Relaxed crystal structures

P4O6S2 (C2/c), relaxed in r2SCAN+D4:
{"group": "C2/c", "cell": {"a": 9.618, "b": 12.645, "c": 7.139, "beta": 94.96}, "sites": [["P", "8f", 0.143, 0.3771, 0.3217], ["P", "8f", 0.9586, 0.214, 0.4445], ["S", "8f", 0.2945, 0.4647, 0.4], ["O", "8f", 0.0904, 0.2999, 0.4789], ["O", "8f", 0.1623, 0.2988, 0.15], ["O", "4e", 0, 0.4386, 0.25], ["O", "4e", 0, 0.1586, 0.25]]}

P4OS3 (R3m), relaxed in r2SCAN+D4:
{"group": "R3m", "cell": {"a": 9.597, "c": 6.751}, "sites": [["P", "9b", 0.0793, -0.0793, 0], ["S", "9b", 0.1143, -0.1143, 0.3008], ["P", "3a", 0, 0, 0.4274], ["O", "3a", 0, 0, 0.6469]]}

P4S4 (R3m), relaxed in r2SCAN+D4:
{"group": "R3m", "cell": {"a": 9.655, "c": 7.914}, "sites": [["P", "9b", 0.0788, -0.0788, 0], ["S", "9b", 0.1135, -0.1135, 0.2541], ["P", "3a", 0, 0, 0.3677], ["S", "3a", 0, 0, 0.6111]]}

AsP3S4 (R3m), relaxed in r2SCAN+D4:
{"group": "R3m", "cell": {"a": 9.743, "c": 8.145}, "sites": [["P", "9b", 0.0782, -0.0782, 0], ["S", "9b", 0.1173, -0.1173, 0.242], ["As", "3a", 0, 0, 0.3714], ["S", "3a", 0, 0, 0.6227]]}

P4O9 (Cc), relaxed in r2SCAN+D4:
{"group": "Cc", "cell": {"a": 10.137, "b": 9.838, "c": 7.078, "beta": 98.84}, "sites": [["P", "4a", 0.139, 0.3837, 0.32], ["P", "4a", 0.861, 0.3998, 0.1988], ["P", "4a", 0.9707, 0.1615, 0.411], ["P", "4a", 0.0177, 0.2148, 0.0242], ["O", "4a", 0.2558, 0.4643, 0.3874], ["O", "4a", 0.7528, 0.4956, 0.1588], ["O", "4a", 0.0348, 0.1581, 0.8419], ["O", "4a", 0.1022, 0.2687, 0.4581], ["O", "4a", 0.8951, 0.3202, 0.0143], ["O", "4a", 0.1412, 0.3066, 0.122], ["O", "4a", 0.8534, 0.2827, 0.3491], ["O", "4a", 0.0034, 0.4706, 0.276], ["O", "4a", -0.0076, 0.1173, 0.1912]]}

P4O6S2 (C2/c), relaxed in r2SCAN+D4:
{"group": "C2/c", "cell": {"a": 11.269, "b": 8.347, "c": 9.492, "beta": 113.19}, "sites": [["P", "8f", 0.1484, 0.4266, 0.3267], ["P", "8f", 0.992, 0.1932, 0.4207], ["O", "8f", 0.2748, 0.5024, 0.3932], ["O", "8f", 0.1158, 0.3178, 0.4433], ["O", "8f", 0.1287, 0.3164, 0.1838], ["S", "4e", 0, 0.5964, 0.25], ["S", "4e", 0, 0.0349, 0.25]]}

P4O2S6 (C2/c), relaxed in r2SCAN+D4:
{"group": "C2/c", "cell": {"a": 11.185, "b": 10.34, "c": 9.338, "beta": 95.95}, "sites": [["P", "8f", 0.0991, 0.3839, 0.4147], ["P", "8f", 0.879, 0.147, 0.3451], ["O", "8f", 0.2943, 0.5629, 0.4126], ["S", "8f", -0.0257, 0.2583, 0.5029], ["S", "8f", 0.2173, 0.2636, 0.3071], ["S", "4e", 0, 0.4907, 0.25], ["S", "4e", 0, 0.0276, 0.25]]}

P4S4 (Cmc21), relaxed in r2SCAN+D4:
{"group": "Cmc2_1", "cell": {"a": 9.817, "b": 6.709, "c": 12.578}, "sites": [["P", "4a", 0, 0.1049, 0], ["P", "4a", 0, 0.1818, 0.2518], ["P", "8b", 0.1163, 0.1389, 0.5864], ["S", "4a", 0, 0.3423, 0.1083], ["S", "4a", 0, 0.3486, 0.3781], ["S", "8b", 0.1665, 0.009, 0.7338]]}

P4Se3S (Cmc21), relaxed in r2SCAN+D4:
{"group": "Cmc2_1", "cell": {"a": 10.151, "b": 6.942, "c": 12.866}, "sites": [["P", "4a", 0, 0.0872, 0], ["P", "4a", 0, 0.1874, 0.2562], ["P", "8b", 0.1122, 0.1438, 0.5869], ["Se", "4a", 0, 0.3471, 0.1029], ["S", "4a", 0, 0.3542, 0.3779], ["Se", "8b", 0.173, 0.0131, 0.7396]]}

P4Se2S2 (Cmc21), relaxed in r2SCAN+D4:
{"group": "Cmc2_1", "cell": {"a": 10.219, "b": 6.748, "c": 12.752}, "sites": [["P", "4a", 0, 0.0837, 0], ["P", "4a", 0, 0.1803, 0.2501], ["P", "8b", 0.1116, 0.1606, 0.5826], ["S", "4a", 0, 0.3249, 0.1036], ["S", "4a", 0, 0.3611, 0.3691], ["Se", "8b", 0.1713, 0.0276, 0.737]]}

P4Se2S2 (Cmc21), relaxed in r2SCAN+rVV10:
{"group": "Cmc2_1", "cell": {"a": 10.162, "b": 6.722, "c": 12.711}, "sites": [["P", "4a", 0, 0.0847, 0], ["P", "4a", 0, 0.1814, 0.251], ["P", "8b", 0.1124, 0.1609, 0.5829], ["S", "4a", 0, 0.3269, 0.1041], ["S", "4a", 0, 0.3633, 0.3705], ["Se", "8b", 0.1723, 0.0273, 0.7381]]}

P4Se2S2 (C2/c), relaxed in r2SCAN+D4:
{"group": "C2/c", "cell": {"a": 10.243, "b": 8.916, "c": 9.019, "beta": 105.05}, "sites": [["P", "8f", 0.1475, 0.3864, 0.8753], ["P", "8f", 1.0103, 0.1935, 0.9332], ["Se", "8f", 0.8014, 0.2903, 0.8345], ["S", "4e", 0, 0.0425, 0.75], ["S", "4e", 0, 0.5375, 0.75]]}

P4Se2S2 (Ama2), relaxed in r2SCAN+D4:
{"group": "Ama2", "cell": {"a": 13.978, "b": 12.501, "c": 6.068}, "sites": [["P", "8c", 0.085, 0.0888, 0], ["P", "8c", 0.141, 0.4708, 0.2618], ["Se", "8c", 0.0243, 0.3426, 0.2646], ["S", "4a", 0, 0, 0.2195], ["S", "4b", 0.25, 0.3947, 0.453]]}

P4Se2S2 (Cc), relaxed in r2SCAN+D4:
{"group": "Cc", "cell": {"a": 6.962, "b": 11.22, "c": 11.917, "beta": 91.46}, "sites": [["P", "4a", 0, 0.1189, 0], ["P", "4a", 0.0257, 0.2413, 0.8563], ["P", "4a", 0.0878, 0.376, 0.1251], ["P", "4a", 0.2785, 0.1486, 0.6553], ["Se", "4a", 0.038, 0.4235, 0.9404], ["Se", "4a", 0.205, 0.311, 0.5469], ["S", "4a", 0.1851, 0.198, 0.1204], ["S", "4a", 0.3217, 0.2196, 0.8202]]}
